Relaxed structures from a DFT study of Cl substituting for Cu at the Σ5 (310)[001] symmetric tilt grain boundary in θ-CuAl2

They can include metastable forms and reference structures, such as a clean host or a free molecule. Learned potentials proposed many of the starting structures, and made any amorphous part.

A slab (112 Al, 1 Cl and 55 Cu atoms), relaxed in r2SCAN with the first 28 atoms held:
168
Lattice="9.5995 0 0 -2.3999 9.4891 0 0 0 38.23" pbc="T T F"
Cu -1.171 4.779 16.171
Cu 1.175 4.779 16.171
Cu 3.628 4.779 16.171
Cu 5.974 4.779 16.171
Al 2.402 2.585 16.505
Al 7.201 2.585 16.505
Al 0.002 8.845 16.641
Al 4.801 8.845 16.641
Al 0.002 6.408 18.136
Al 4.801 6.408 18.136
Cu 1.198 1.093 18.152
Cu 3.605 1.093 18.152
Cu 5.998 1.093 18.152
Cu 8.405 1.093 18.152
Al 0.002 3.423 18.158
Al 4.801 3.423 18.158
Al 2.402 5.254 18.166
Al 7.201 5.254 18.166
Al 2.402 8.339 18.163
Al 7.201 8.339 18.163
Al 0.002 8.835 19.67
Al 4.801 8.835 19.67
Al 2.402 2.576 19.808
Al 7.201 2.576 19.808
Cu -1.171 4.767 20.154
Cu 1.176 4.767 20.154
Cu 3.628 4.767 20.154
Cu 5.975 4.767 20.154
Cl -0.195 3.194 5.104
Al 7.201 0.043 6.526
Al 2.437 0.159 6.544
Al 4.758 6.864 6.613
Cu -1.124 4.814 6.732
Al -0.033 6.976 6.674
Cu 3.609 4.7 6.836
Cu 5.998 4.723 6.786
Al 4.796 2.593 7.184
Al 0.042 2.654 7.238
Al 2.398 8.687 7.171
Al 7.236 8.749 7.158
Al 2.408 6.246 8.308
Al 7.199 6.321 8.265
Al 2.395 3.248 8.396
Al 7.233 3.223 8.35
Cu 1.219 1.017 8.609
Cu 3.621 0.959 8.649
Cu 6.017 0.957 8.612
Cu 8.404 0.971 8.588
Al 0.042 5.012 8.933
Al 4.827 5.045 9.042
Al 4.815 8.22 8.978
Al 0.005 8.292 9.029
Al -0.005 2.602 10.198
Al 4.808 2.589 10.165
Al 2.423 8.908 10.289
Al 7.201 8.934 10.264
Cu -1.186 6.672 10.506
Cu 1.212 6.671 10.524
Cu 3.616 6.684 10.556
Cu 6.025 6.691 10.563
Al 7.229 4.431 10.744
Al 2.407 4.448 10.791
Al 2.399 1.236 10.874
Al 7.21 1.223 10.864
Al 0.004 5.121 12.139
Al 4.817 5.117 12.144
Al 0.01 8.312 12.094
Al 4.803 8.314 12.116
Cu 1.207 2.88 12.423
Cu 3.604 2.872 12.409
Cu 6.007 2.874 12.394
Cu 8.4 2.88 12.422
Al 0.004 0.636 12.677
Al 4.804 0.627 12.687
Al 2.412 6.969 12.772
Al 7.217 6.97 12.77
Al 2.402 4.538 13.946
Al 7.2 4.534 13.944
Al 2.405 1.346 14.074
Al 7.201 1.344 14.067
Cu -1.194 8.6 14.354
Cu 1.2 8.593 14.362
Cu 3.606 8.596 14.372
Cu 6.002 8.599 14.364
Al 0.002 6.334 14.531
Al 4.802 6.337 14.543
Al 0.002 3.15 14.64
Al 4.806 3.153 14.628
Al 0.002 0.763 15.911
Al 4.799 0.766 15.907
Al 2.398 6.984 15.896
Al 7.205 6.985 15.89
Al 0.001 0.751 20.408
Al 4.8 0.75 20.407
Al 2.401 6.971 20.435
Al 7.2 6.97 20.435
Al 0.005 3.14 21.678
Al 4.805 3.14 21.678
Al 0.003 6.319 21.792
Al 4.802 6.32 21.792
Cu -1.193 8.581 21.953
Cu 1.2 8.581 21.956
Cu 3.607 8.581 21.953
Cu 6 8.581 21.957
Al 2.404 1.328 22.244
Al 7.204 1.327 22.244
Al 2.4 4.531 22.381
Al 7.202 4.532 22.381
Al 0.006 0.618 23.63
Al 4.805 0.618 23.629
Al 2.409 6.955 23.565
Al 7.209 6.956 23.564
Cu 1.208 2.86 23.895
Cu 3.604 2.863 23.893
Cu 6.007 2.861 23.893
Cu 8.404 2.864 23.893
Al 0.008 5.108 24.183
Al 4.806 5.108 24.183
Al 0.005 8.298 24.216
Al 4.804 8.299 24.217
Al 2.412 1.22 25.433
Al 7.211 1.22 25.432
Al 2.408 4.426 25.535
Al 7.208 4.426 25.535
Cu -1.188 6.676 25.812
Cu 1.21 6.676 25.809
Cu 3.612 6.676 25.813
Cu 6.01 6.676 25.808
Al 2.411 8.915 26.05
Al 7.211 8.915 26.05
Al 0.009 2.605 26.123
Al 4.809 2.605 26.124
Al 0.013 5.014 27.339
Al 4.813 5.014 27.339
Al 0.015 8.231 27.45
Al 4.814 8.23 27.451
Cu 1.218 0.979 27.672
Cu 3.609 0.979 27.67
Cu 6.017 0.979 27.671
Cu 8.409 0.979 27.669
Al 2.41 3.213 27.943
Al 7.21 3.213 27.944
Al 2.41 6.378 28.047
Al 7.209 6.378 28.047
Al 0.01 2.528 29.246
Al 4.81 2.528 29.246
Al 2.416 8.838 29.19
Al 7.216 8.838 29.19
Cu -1.184 4.75 29.589
Cu 1.207 4.749 29.587
Cu 3.615 4.749 29.589
Cu 6.006 4.749 29.587
Al 2.413 0.633 29.932
Al 7.213 0.633 29.931
Al 0.01 6.983 29.864
Al 4.809 6.983 29.865
Al 2.409 6.388 31.031
Al 7.209 6.388 31.031
Al 2.416 3.053 31.091
Al 7.215 3.053 31.089
Cu -1.199 8.521 31.42
Cu 1.222 8.521 31.418
Cu 3.6 8.521 31.42
Cu 6.021 8.521 31.418
Al 0.009 1.2 31.631
Al 4.809 1.2 31.631
Al 0.017 3.916 31.703
Al 4.817 3.916 31.704

A slab (112 Al, 1 Cl and 55 Cu atoms), relaxed in r2SCAN with the first 28 atoms held:
168
Lattice="9.5995 0 0 -2.3999 9.4891 0 0 0 38.23" pbc="T T F"
Cu -1.171 4.779 16.171
Cu 1.175 4.779 16.171
Cu 3.628 4.779 16.171
Cu 5.974 4.779 16.171
Al 2.402 2.585 16.505
Al 7.201 2.585 16.505
Al 0.002 8.845 16.641
Al 4.801 8.845 16.641
Al 0.002 6.408 18.136
Al 4.801 6.408 18.136
Cu 1.198 1.093 18.152
Cu 3.605 1.093 18.152
Cu 5.998 1.093 18.152
Cu 8.405 1.093 18.152
Al 0.002 3.423 18.158
Al 4.801 3.423 18.158
Al 2.402 5.254 18.166
Al 7.201 5.254 18.166
Al 2.402 8.339 18.163
Al 7.201 8.339 18.163
Al 0.002 8.835 19.67
Al 4.801 8.835 19.67
Al 2.402 2.576 19.808
Al 7.201 2.576 19.808
Cu -1.171 4.767 20.154
Cu 1.176 4.767 20.154
Cu 3.628 4.767 20.154
Cu 5.975 4.767 20.154
Cl 1.968 5.589 5.026
Al 7.186 0.192 6.523
Al 0.017 9.285 6.474
Al 0.62 6.57 6.578
Al 5.016 6.989 6.613
Cu 3.566 4.876 6.73
Cu 6.018 4.785 6.792
Cu -1.138 4.81 6.878
Al 7.158 8.795 7.133
Al 4.774 2.708 7.21
Al 2.466 8.7 7.186
Al 0.015 2.735 7.284
Al 7.238 6.383 8.318
Al 7.178 3.231 8.366
Al 2.414 3.272 8.362
Cu 3.584 0.94 8.542
Al 2.509 6.33 8.49
Cu 1.212 0.982 8.564
Cu 5.988 0.996 8.616
Cu 8.392 0.995 8.63
Al 0.112 5.102 8.965
Al 4.827 5.065 9.012
Al -0.007 8.21 8.975
Al 4.817 8.274 9.014
Al 4.77 2.607 10.14
Al -0.015 2.624 10.154
Al 2.393 8.934 10.271
Al 7.206 8.939 10.271
Cu -1.185 6.683 10.542
Cu 1.21 6.705 10.609
Cu 3.633 6.711 10.626
Cu 6.022 6.697 10.57
Al 2.392 1.231 10.825
Al 2.421 4.463 10.791
Al 7.206 4.451 10.771
Al 7.187 1.239 10.862
Al 0.005 8.341 12.113
Al 4.811 8.341 12.134
Al -0.002 5.12 12.157
Al 4.815 5.119 12.175
Cu 1.2 2.873 12.382
Cu 3.595 2.867 12.393
Cu 5.99 2.876 12.393
Cu 8.394 2.883 12.395
Al -0.007 0.634 12.677
Al 4.801 0.628 12.685
Al 2.412 6.977 12.816
Al 7.218 6.986 12.786
Al 2.399 4.527 13.942
Al 7.197 4.532 13.935
Al 2.396 1.353 14.062
Al 7.199 1.351 14.059
Cu -1.194 8.608 14.361
Cu 1.199 8.606 14.374
Cu 3.605 8.608 14.381
Cu 6 8.604 14.376
Al 0.002 6.34 14.544
Al 0.001 3.156 14.618
Al 4.796 3.155 14.624
Al 4.8 6.346 14.555
Al 0.003 0.776 15.909
Al 4.799 0.777 15.911
Al 2.398 6.984 15.898
Al 7.205 6.988 15.896
Al 0.002 0.751 20.407
Al 4.801 0.75 20.408
Al 2.402 6.973 20.435
Al 7.202 6.972 20.435
Al 0.005 3.141 21.678
Al 4.804 3.141 21.678
Al 0.003 6.322 21.791
Al 4.801 6.322 21.791
Cu -1.193 8.583 21.954
Cu 1.2 8.583 21.956
Cu 3.607 8.583 21.956
Cu 6 8.582 21.956
Al 2.404 1.33 22.242
Al 7.203 1.329 22.244
Al 2.401 4.533 22.381
Al 7.201 4.534 22.381
Al 0.006 0.619 23.63
Al 4.805 0.619 23.63
Al 2.41 6.957 23.564
Al 7.21 6.957 23.564
Cu 1.208 2.862 23.894
Cu 3.603 2.865 23.893
Cu 6.007 2.863 23.893
Cu 8.404 2.866 23.892
Al 0.007 5.11 24.183
Al 4.805 5.11 24.183
Al 0.005 8.3 24.217
Al 4.805 8.301 24.217
Al 2.41 1.221 25.433
Al 7.211 1.222 25.432
Al 2.407 4.429 25.534
Al 7.208 4.428 25.534
Cu -1.188 6.677 25.812
Cu 1.21 6.678 25.808
Cu 3.611 6.678 25.813
Cu 6.009 6.678 25.807
Al 2.411 8.917 26.049
Al 0.009 2.606 26.123
Al 4.809 2.605 26.123
Al 7.211 8.916 26.05
Al 0.012 5.016 27.338
Al 4.812 5.017 27.337
Al 0.014 8.232 27.45
Al 4.814 8.231 27.451
Cu 1.217 0.98 27.671
Cu 3.608 0.98 27.67
Cu 6.017 0.98 27.67
Cu 8.408 0.98 27.669
Al 2.409 3.214 27.942
Al 7.21 3.214 27.942
Al 2.409 6.38 28.046
Al 7.209 6.381 28.046
Al 0.009 2.529 29.244
Al 4.81 2.53 29.243
Al 2.416 8.839 29.19
Al 7.215 8.839 29.19
Cu -1.185 4.751 29.587
Cu 1.206 4.751 29.586
Cu 3.615 4.751 29.587
Cu 6.006 4.751 29.584
Al 2.412 0.634 29.932
Al 7.212 0.632 29.931
Al 0.008 6.985 29.863
Al 4.809 6.985 29.864
Al 2.409 6.39 31.029
Al 7.209 6.388 31.032
Al 2.416 3.055 31.087
Al 7.215 3.054 31.086
Cu -1.2 8.522 31.419
Cu 1.221 8.522 31.418
Cu 3.6 8.522 31.42
Cu 6.021 8.521 31.419
Al 0.009 1.199 31.628
Al 4.808 1.2 31.626
Al 0.016 3.917 31.701
Al 4.817 3.919 31.701

A slab (112 Al and 56 Cu atoms), relaxed in r2SCAN with the first 28 atoms held:
168
Lattice="9.5995 0 0 -2.3999 9.4891 0 0 0 38.23" pbc="T T F"
Cu -1.171 4.779 16.171
Cu 1.175 4.779 16.171
Cu 3.628 4.779 16.171
Cu 5.974 4.779 16.171
Al 2.402 2.585 16.505
Al 7.201 2.585 16.505
Al 0.002 8.845 16.641
Al 4.801 8.845 16.641
Al 0.002 6.408 18.136
Al 4.801 6.408 18.136
Cu 1.198 1.093 18.152
Cu 3.605 1.093 18.152
Cu 5.998 1.093 18.152
Cu 8.405 1.093 18.152
Al 0.002 3.423 18.158
Al 4.801 3.423 18.158
Al 2.402 5.254 18.166
Al 7.201 5.254 18.166
Al 2.402 8.339 18.163
Al 7.201 8.339 18.163
Al 0.002 8.835 19.67
Al 4.801 8.835 19.67
Al 2.402 2.576 19.808
Al 7.201 2.576 19.808
Cu -1.171 4.767 20.154
Cu 1.176 4.767 20.154
Cu 3.628 4.767 20.154
Cu 5.975 4.767 20.154
Al 0.025 9.441 6.34
Al 7.218 0.15 6.506
Cu 2.397 2.321 6.518
Al 0.259 6.808 6.549
Al 4.953 6.931 6.614
Cu 1.344 4.6 6.822
Cu -1.101 4.745 6.77
Cu 6.008 4.78 6.77
Al 0.013 2.534 7.066
Al 4.728 2.743 7.157
Al 2.464 8.649 7.168
Al 7.197 8.728 7.172
Al 7.213 3.201 8.249
Al 2.455 6.256 8.341
Al 7.267 6.311 8.282
Cu 1.218 0.947 8.617
Cu 3.592 0.955 8.552
Cu 5.993 0.978 8.572
Cu 8.405 0.994 8.61
Al 2.404 3.3 8.657
Al 4.819 5.082 8.949
Al 0.008 8.204 8.92
Al 0.052 5.05 9.021
Al 4.818 8.267 8.994
Al 4.796 2.598 10.127
Al 0.004 2.594 10.167
Al 2.4 8.931 10.243
Al 7.219 8.923 10.263
Cu 6.024 6.685 10.531
Cu -1.187 6.687 10.551
Cu 1.21 6.718 10.569
Cu 3.624 6.705 10.563
Al 7.223 4.422 10.684
Al 7.201 1.223 10.841
Al 2.405 1.227 10.863
Al 2.396 4.536 10.934
Al 4.838 5.127 12.142
Al 0.006 8.329 12.113
Al 4.817 8.328 12.11
Al -0.022 5.126 12.162
Cu 1.196 2.872 12.431
Cu 3.607 2.875 12.404
Cu 6.005 2.881 12.362
Cu 8.395 2.879 12.39
Al 0.003 0.633 12.681
Al 4.802 0.629 12.664
Al 2.413 6.976 12.79
Al 7.211 6.975 12.777
Al 7.196 4.53 13.939
Al 2.397 4.532 13.952
Al 2.406 1.347 14.067
Al 7.198 1.354 14.057
Cu -1.194 8.603 14.365
Cu 1.202 8.604 14.367
Cu 3.607 8.608 14.364
Cu 6 8.601 14.366
Al 0.002 6.343 14.548
Al 4.802 6.34 14.538
Al -0.01 3.152 14.634
Al 4.808 3.155 14.62
Al -0.003 0.767 15.909
Al 4.801 0.774 15.908
Al 2.403 6.987 15.892
Al 7.199 6.985 15.893
Al 0.001 0.747 20.407
Al 4.802 0.748 20.407
Al 2.403 6.97 20.434
Al 7.202 6.972 20.434
Al 0.006 3.138 21.675
Al 4.805 3.139 21.677
Al 0.003 6.32 21.791
Al 4.801 6.319 21.793
Cu -1.192 8.58 21.955
Cu 1.201 8.579 21.956
Cu 3.607 8.579 21.954
Cu 6 8.579 21.957
Al 2.404 1.326 22.243
Al 7.204 1.326 22.242
Al 2.402 4.529 22.38
Al 7.202 4.53 22.38
Al 0.006 0.616 23.631
Al 4.806 0.616 23.629
Al 2.41 6.953 23.565
Al 7.21 6.954 23.565
Cu 1.208 2.858 23.893
Cu 3.604 2.861 23.892
Cu 6.008 2.859 23.893
Cu 8.404 2.862 23.89
Al 0.008 5.107 24.184
Al 4.806 5.106 24.185
Al 0.006 8.297 24.217
Al 4.805 8.297 24.218
Al 2.411 1.218 25.433
Al 7.21 1.218 25.432
Al 2.408 4.424 25.534
Al 7.208 4.424 25.534
Cu -1.188 6.674 25.813
Cu 1.21 6.674 25.809
Cu 3.612 6.674 25.813
Cu 6.01 6.674 25.808
Al 2.412 8.913 26.05
Al 0.009 2.602 26.122
Al 4.809 2.601 26.122
Al 7.211 8.913 26.05
Al 0.013 5.012 27.338
Al 4.812 5.012 27.337
Al 0.015 8.228 27.451
Al 4.814 8.228 27.451
Cu 1.217 0.976 27.671
Cu 3.609 0.976 27.669
Cu 6.017 0.976 27.671
Cu 8.409 0.977 27.669
Al 2.409 3.21 27.942
Al 7.209 3.21 27.942
Al 2.409 6.376 28.047
Al 7.209 6.376 28.047
Al 0.009 2.526 29.245
Al 4.809 2.526 29.244
Al 2.415 8.836 29.191
Al 7.215 8.836 29.19
Cu -1.185 4.747 29.587
Cu 1.206 4.747 29.587
Cu 3.615 4.747 29.587
Cu 6.006 4.747 29.586
Al 2.412 0.628 29.931
Al 7.212 0.63 29.931
Al 0.009 6.981 29.865
Al 4.809 6.982 29.864
Al 2.41 6.385 31.031
Al 7.209 6.385 31.03
Al 2.415 3.049 31.087
Al 7.214 3.051 31.088
Cu -1.2 8.518 31.421
Cu 1.221 8.517 31.42
Cu 3.6 8.519 31.42
Cu 6.02 8.518 31.419
Al 0.009 1.196 31.629
Al 4.805 1.197 31.629
Al 0.016 3.914 31.702
Al 4.815 3.915 31.703
